Relaxed structures from a DFT study of Zn on Hf's site near the interface of amorphous HfO2 on amorphous InGaZn4O7

They can include metastable forms and reference structures, such as a clean host or a free molecule. Learned potentials proposed many of the starting structures, and made any amorphous part.

A periodic cell (Ga22Hf79In22O314Zn89, charge -1, net moment 1 μB), relaxed in HSE06:
526
Lattice="11 11 0 -11 11 0 0 0 26.5684" pbc="T T T"
O -6.607 8.611 0.121
O 4.378 8.618 0.147
O -0.054 7.106 0.546
O -0.047 18.113 0.547
O 2.935 6.487 0.667
O 2.948 17.481 0.653
In 1.465 2.504 0.831
In 1.471 13.508 0.849
O -4.223 8.959 0.904
O 6.77 8.955 0.91
O -1.28 9.488 0.887
O -1.287 20.493 0.867
Zn 0.165 21.776 1.039
Zn -3.658 7.091 1.097
Zn 0.163 10.781 1.052
Zn -3.656 18.088 1.104
O -4.831 5.535 1.319
O -4.837 16.537 1.324
Zn -8.141 8.37 1.42
Zn -5.089 12.778 1.406
Zn 5.903 12.779 1.419
O 1.283 4.463 1.454
Zn 2.856 8.366 1.463
O -9.142 9.958 1.519
O 1.855 9.959 1.522
O -5.841 10.969 1.498
O 5.158 10.967 1.519
O 1.3 15.471 1.463
In -3.01 10.495 1.565
In 7.981 10.495 1.565
O -0.133 1.574 2.012
Zn 4.421 6.035 1.974
O -0.13 12.58 2.023
Zn 4.418 17.02 1.959
Zn -0.831 7.91 2.179
Zn -7.677 11.066 2.156
Zn 3.32 11.064 2.171
Zn -0.835 18.915 2.176
O -3.174 12.415 2.286
O 7.823 12.417 2.286
Zn 5.536 9.132 2.493
Zn -5.463 9.155 2.481
O -8.372 12.867 2.455
O 2.626 12.869 2.476
O -5.588 14.203 2.585
O 5.405 14.215 2.594
O -2.104 4.104 2.691
Zn -4.083 4.359 2.703
O -2.108 15.11 2.689
Zn -4.088 15.359 2.705
Ga -1.695 2.343 2.764
O -2.569 7.223 2.779
Ga -1.696 13.351 2.763
O -2.568 18.23 2.781
O -6.758 7.809 2.856
O 4.229 7.803 2.894
Zn 1.48 5.163 3.196
Zn 1.482 16.165 3.211
O 3.459 5.406 3.604
O -3.953 9.945 3.568
O 7.047 9.941 3.568
O 3.463 16.423 3.616
Zn 0.992 1.834 3.703
O 0.117 6.492 3.662
Zn 0.989 12.844 3.725
In -7.257 14.204 3.72
In 3.743 14.203 3.739
O 0.116 17.486 3.661
O -0.748 9.156 3.929
O -0.733 20.155 3.911
O -7.011 10.572 4.006
O 3.969 10.588 4.028
In -1.952 5.686 4.123
In -1.96 16.694 4.124
O 1.73 3.517 4.419
Zn -2.794 8.643 4.4
Zn 8.216 8.668 4.436
Zn -5.217 11.224 4.395
Zn 5.774 11.19 4.409
O 1.737 14.528 4.438
O -1.037 1.861 4.5
O -1.04 12.873 4.5
O -3.905 4.866 4.627
Ga 3.608 7.026 4.62
O 2.182 8.345 4.59
O -3.913 15.872 4.626
Ga 3.651 18.068 4.564
O 2.195 19.334 4.59
Zn -0.869 10.935 4.719
Zn 10.146 10.923 4.73
Ga 0.4 7.937 4.779
Ga 0.405 18.933 4.768
O -5.982 13.073 5.034
O 5.021 13.065 5.046
O -9.727 11.291 5.08
O 1.265 11.295 5.102
Ga -8.264 10.024 5.162
Ga 2.726 10.021 5.181
Zn -4.635 14.362 5.503
Zn 6.371 14.352 5.495
O -2.712 7.18 5.664
O -5.941 7.383 5.692
O 5.037 7.374 5.722
O -2.727 18.18 5.667
Zn 1.052 4.67 5.897
O -0.954 4.947 5.86
Zn 1.036 15.671 5.92
O -0.964 15.945 5.857
Zn -1.431 3.044 6.096
Zn -4.47 6.136 6.085
O -2.108 10.439 6.117
O 8.895 10.384 6.104
Zn -1.437 14.05 6.1
Zn -4.482 17.14 6.087
O 2.38 6.08 6.226
O 2.353 17.064 6.313
O 6 10.817 6.396
O -4.99 10.861 6.384
Ga 1.186 1.34 6.635
O 0.088 7.929 6.585
O 0.065 18.914 6.564
Zn -5.643 8.99 6.745
Ga 1.189 12.327 6.664
O -3.235 13.427 6.747
O 7.771 13.398 6.732
Zn 5.311 8.941 6.845
Zn -6.324 12.326 6.777
Zn 4.682 12.291 6.777
O 0.471 2.988 6.913
O -7.69 9.496 6.865
O 3.269 9.484 6.899
Ga 7.68 11.478 6.933
O 0.463 13.971 6.925
O -5.654 15.496 6.892
O 5.364 15.505 6.897
Ga -3.323 11.521 6.957
In -1.529 6.555 7.32
Zn -0.832 9.567 7.338
In -1.55 17.558 7.322
O -8.146 12.12 7.366
O 2.861 12.107 7.401
Zn -0.803 20.552 7.378
Zn 3.706 5.317 7.473
Zn 3.709 16.292 7.488
Zn 2.016 7.676 7.551
Zn 1.964 18.626 7.561
O 0.093 0.303 7.689
O 0.121 11.275 7.731
O -3.356 5.513 7.978
O -3.392 16.542 7.988
O -4.663 8.339 8.342
O 6.275 8.337 8.446
Ga -8.33 10.45 8.442
In 6.584 14.645 8.424
In -4.442 14.686 8.445
Ga 2.676 10.45 8.5
O -5.778 13.042 8.52
O 5.254 13.003 8.514
Zn 0.615 3.87 8.719
O -0.332 5.566 8.746
O -1.651 8.396 8.713
O 7.701 11.24 8.739
Zn 0.651 14.877 8.717
O -0.341 16.544 8.718
O 3.495 6.882 8.778
O -3.322 11.275 8.764
O -1.608 19.373 8.752
O 1.439 20.089 8.792
O 2.579 4.153 8.918
O 1.472 9.084 8.88
O 2.619 15.135 8.894
O 3.492 17.89 8.879
Zn 3.34 13.348 9.211
Zn -7.698 13.367 9.231
Ga 0.246 0.918 9.43
Zn -6.362 8.361 9.451
Ga 0.257 11.915 9.462
In -4.223 6.436 9.604
O 4.203 10.25 9.633
O -6.813 10.252 9.571
Zn 5.783 11.498 9.611
Zn -5.294 11.552 9.641
In -4.272 17.499 9.614
Zn 4.564 8.312 9.704
O -0.372 2.573 9.789
In 7.736 9.338 9.832
In -3.342 9.359 9.793
O -8.95 11.763 9.772
O 2.062 11.793 9.825
O -0.287 13.589 9.826
O -5.657 15.94 10.048
O 5.37 15.89 10.018
In -0.145 8.926 10.222
In -0.034 19.932 10.308
In 3.292 5.552 10.428
O -0.891 10.87 10.383
O 10.112 10.865 10.358
Zn 8.331 12.379 10.382
O -3.659 14.145 10.417
O 7.392 14.127 10.393
In 3.321 16.48 10.443
Ga -0.732 16.911 10.448
Ga -0.696 5.897 10.493
Zn -2.783 12.372 10.45
O -4.913 7.955 10.827
O -2.547 6.086 10.899
O -2.572 17.117 10.864
O 0.49 7.168 11.049
O 6.248 8.047 10.957
O 0.554 18.082 11.024
O -4.122 10.998 11.109
O 6.988 11.017 11.099
O -6.964 13.117 11.069
O 4.076 13.132 11.054
Zn -5.467 14.371 11.375
Zn 5.603 14.358 11.367
O -2.105 8.865 11.463
In -7.735 11.03 11.532
In 3.337 11.044 11.549
O -1.99 19.856 11.505
Zn -2.509 4.226 11.638
O 3.737 7.349 11.578
O -0.492 4.525 11.725
Zn -2.597 15.289 11.652
O -0.594 15.567 11.721
Zn -0.161 2.58 11.783
O -9.399 9.712 11.842
Zn -0.236 13.645 11.781
O 1.595 9.94 11.985
O 2.414 4.716 12.143
Zn 2.008 8.066 12.077
O 2.29 15.631 12.076
O 3.753 17.841 12.111
Zn 2.105 18.892 12.097
Zn -1.614 10.62 12.221
Zn 9.401 10.645 12.217
O -1.922 12.619 12.283
O 9.112 12.636 12.29
O -6.342 9.691 12.443
Zn 2.756 13.719 12.423
Zn -2.706 7.379 12.541
Ga -5.819 7.959 12.51
Zn -8.283 13.679 12.501
Zn -2.763 18.394 12.512
O 1.179 1.523 12.593
Ga 5.165 8.047 12.594
O 4.758 9.857 12.595
Zn 6.415 10.852 12.937
Zn -4.773 10.831 12.952
O 1.022 12.911 13.013
Zn 0.562 16.487 13.047
Zn 0.663 5.404 13.128
O -5.827 15.016 13.186
O 5.181 15.052 13.163
O 6.486 7.025 13.446
O -4.488 7.069 13.441
Zn -9.97 10.838 13.515
O -7.085 11.867 13.467
O 3.717 12.035 13.476
O -2.776 4.125 13.565
O -2.809 15.129 13.584
Zn 3.518 16.183 13.602
O 1.43 7.203 13.699
Zn 1.016 10.94 13.701
O 1.375 18.201 13.747
Zn 3.494 4.937 13.788
O -4.444 12.637 13.818
O 6.566 12.663 13.786
O -1.464 6.695 13.888
O -0.82 10.008 13.862
Ga -2.734 13.292 13.852
Ga 8.308 13.297 13.859
O -1.482 17.7 13.871
O -0.795 21.03 13.872
Zn -4.47 5.106 14.005
Zn -4.516 16.082 14.05
Zn -0.256 8.151 14.271
O -3.885 9.638 14.288
O 7.17 9.604 14.273
Zn -0.294 19.165 14.294
O 2.964 3.117 14.424
O 2.985 14.3 14.419
O 4.503 8.263 14.639
Zn 4.08 10.352 14.603
O -0.038 15.34 14.649
O 0.024 4.341 14.679
Zn -6.965 10.33 14.709
Hf -6.188 13.256 14.727
Hf 4.832 13.302 14.673
O -6.55 8.35 14.756
O 2.186 9.836 14.917
O -8.952 9.974 14.965
Hf 1.173 13.775 15.008
O -1.715 12.548 15.182
O 9.269 12.479 15.179
Zn 1.253 3.009 15.345
Hf -1.639 5.258 15.334
Hf -1.709 16.305 15.344
O 3.129 5.87 15.417
Hf 2.557 7.808 15.354
Hf -2.288 10.365 15.358
Hf 8.723 10.365 15.37
O 3.096 16.867 15.437
Hf 2.543 18.795 15.385
Hf -4.496 7.884 15.52
Hf 6.508 7.875 15.511
O -3.71 5.934 15.625
O 0.95 11.954 15.641
O -3.712 16.943 15.652
O 4.795 11.754 16.015
O 5.133 14.843 16.019
O -5.804 14.869 16.01
O 0.625 7.976 16.099
O -2.558 8.398 16.109
O -6.238 11.754 16.103
O 0.617 19.006 16.128
O -2.539 19.379 16.122
O -2.764 3.789 16.225
O -2.761 14.806 16.257
O 0.882 1.32 16.352
O -0.762 10.039 16.593
O -3.455 11.484 16.581
O 7.553 11.46 16.605
O -0.76 21.055 16.611
O 1.875 14.39 16.835
Hf -9.746 10.313 16.909
Hf 1.291 10.333 16.867
O -5.642 6.58 17.001
O 5.331 6.568 17.006
O -5.13 9.121 17.02
O 5.848 9.126 16.978
O 2.009 3.609 17.061
Hf 3.532 4.843 17.129
O -1.18 6.068 17.142
Hf 3.425 15.72 17.112
O -1.164 17.064 17.134
O -8.121 8.803 17.168
O 2.888 8.777 17.168
Hf -2.238 13.088 17.211
Hf 8.78 13.089 17.203
Hf -4.373 4.728 17.358
Hf -0.919 8.077 17.423
Hf -4.354 15.711 17.396
Hf -0.924 19.065 17.452
Hf -5.147 11.089 17.7
Hf 5.843 11.104 17.676
O -0.734 3.55 18.068
O -8.914 11.733 18.092
O 1.952 11.732 18.088
O -0.732 14.537 18.073
Hf -6.535 7.954 18.17
Hf 4.467 7.967 18.179
O -0.846 12.049 18.304
O 7.256 13.837 18.296
O -3.736 13.855 18.325
O -0.898 1.052 18.373
Hf 0.933 2.401 18.427
O 2.989 17.261 18.357
O 3.034 6.292 18.452
Hf 0.922 13.339 18.523
O -6.072 15.262 18.531
O 4.894 15.271 18.488
O 0.328 9.396 18.613
O 0.358 20.393 18.621
O -3.324 5.823 18.75
O -3.303 16.843 18.757
O -2.239 8.665 18.918
O -2.232 19.667 18.938
O -6.285 9.894 18.972
O 4.712 9.905 18.952
O -3.522 11.27 19.043
O 7.433 11.249 19.07
Hf -1.443 5.135 19.198
O -5.898 12.502 19.247
O 5.081 12.504 19.215
Hf -1.432 16.119 19.209
O 2.31 14.815 19.261
O 0.316 6.855 19.374
O 0.302 17.865 19.362
O 2.268 3.768 19.488
Hf -1.65 10.614 19.568
Hf 9.316 10.63 19.592
O -5.383 7.441 19.826
O 5.624 7.449 19.835
Hf -6.824 14.24 20.113
Hf 4.182 14.237 20.081
Hf 1.843 16.682 20.117
Hf 1.835 5.667 20.17
Hf -3.348 7.691 20.287
Hf 7.654 7.688 20.305
Hf -3.804 12.984 20.322
Hf 7.186 12.986 20.315
O -2.358 3.62 20.356
Hf 1.04 8.756 20.362
O -2.355 14.64 20.38
Hf 1.05 19.764 20.378
O 0.604 1.971 20.473
O -8.625 10.329 20.522
O 0.617 13.001 20.518
O 2.378 10.309 20.564
Hf -6.646 10.968 20.577
Hf 4.338 10.965 20.563
O -0.063 15.678 20.746
O 2.722 18.58 20.68
O -0.095 4.686 20.759
O 2.687 7.588 20.772
O -2.025 12.124 20.845
O -2.037 6.403 20.939
O 8.94 12.112 20.891
O -0.142 10.329 21.043
O -2.028 17.4 20.953
O -0.151 21.32 21.049
O -5.101 14.403 21.138
O 5.887 14.418 21.108
O 3.64 5.083 21.244
O -7.656 12.651 21.209
O 3.32 12.666 21.173
O 3.584 16.018 21.202
O -2.656 9.508 21.287
O 8.321 9.503 21.305
O -4.84 11.51 21.446
Hf -0.983 2.729 21.539
O 6.125 11.524 21.452
Hf -1 13.735 21.574
Hf 4.681 7.327 21.673
Hf -6.312 7.367 21.67
Hf -9.435 11.728 21.803
Hf 1.57 11.714 21.828
O -6.294 9.433 21.899
O 4.697 9.423 21.88
O -0.054 7.968 22.061
O -0.056 18.974 22.071
O -4.296 7.974 22.154
O 6.691 7.969 22.169
O 1.391 5.898 22.346
O 1.398 16.925 22.327
Hf -0.795 5.883 22.477
Hf -0.786 16.89 22.483
O -5.25 5.881 22.655
O 5.776 5.872 22.684
Hf -4.401 10.025 22.713
Hf 6.559 10.028 22.718
O -3.128 13.525 22.678
O 7.826 13.526 22.682
Hf -1.109 9.842 22.847
Hf -1.144 20.847 22.842
O -0.159 1.158 22.926
O -0.159 12.158 22.941
O 1.751 3.261 22.959
O -9.356 9.714 22.976
O 1.58 9.732 23.001
O 1.748 14.258 22.976
Hf -4.448 15.051 22.986
Hf 6.534 15.057 22.978
Hf 2.964 15.685 23.149
O -0.704 3.918 23.188
Hf 2.975 4.681 23.169
O -0.693 14.933 23.203
O -2.724 5.474 23.443
O 3.583 7.246 23.384
Hf 1.56 7.707 23.418
O 3.566 18.25 23.364
Hf 1.541 18.711 23.443
O -2.713 16.474 23.463
O -2.713 10.864 23.562
O 8.261 10.862 23.568
O -6.37 14.474 23.641
O 4.621 14.478 23.639
O -2.157 8.245 23.776
O -8.654 11.994 23.767
O 2.36 11.983 23.774
O -2.168 19.248 23.786
Hf -3.892 7.067 24.093
Hf -3.902 18.066 24.1
O -5.267 11.585 24.237
O 5.714 11.581 24.242
Hf 0.541 2.465 24.465
O -0.016 6.729 24.472
O -4.937 8.881 24.497
O 6.043 8.88 24.51
Hf 0.542 13.47 24.486
O -0.029 17.719 24.478
Hf -3.233 12.49 24.649
Hf 7.751 12.495 24.644
O -0.216 20.656 24.717
O -0.239 9.68 24.754
Hf -6.946 12.87 24.845
Zn -1.864 4.112 24.886
O 2.481 5.654 24.89
Hf 4.052 12.873 24.854
Zn -1.862 15.128 24.9
O 2.469 16.659 24.876
Hf -9.166 10.43 24.966
Hf 1.825 10.429 24.988
O -3.823 14.554 24.978
O 7.176 14.567 24.975
O -1.461 2.082 25.095
O -1.454 13.092 25.11
O 2.153 8.413 25.244
O -5.403 6.116 25.259
O 5.592 6.12 25.28
O 2.156 19.413 25.259
Hf -7.096 7.155 25.467
Hf 3.901 7.162 25.487
O 2.393 2.891 25.582
Hf -1.141 8.085 25.634
O 2.391 13.891 25.597
Hf -1.148 19.089 25.637
O -0.014 4.1 25.722
O -7.341 11.008 25.733
O -0.013 15.102 25.74
O 3.651 11.016 25.755
O -2.806 6.995 25.904
O -2.804 17.992 25.912
O 0.818 0.867 26.038
Hf -5.441 10.176 26.052
Hf 5.548 10.177 26.066
O 0.818 11.875 26.052
O -3.715 11.377 26.312
O 7.271 11.38 26.314
Zn -5.106 15.39 26.264
Zn 5.901 15.391 26.261
Hf 1.086 5.634 26.394
O -5.907 13.591 26.371
O 5.099 13.594 26.377
Hf 1.089 16.637 26.4
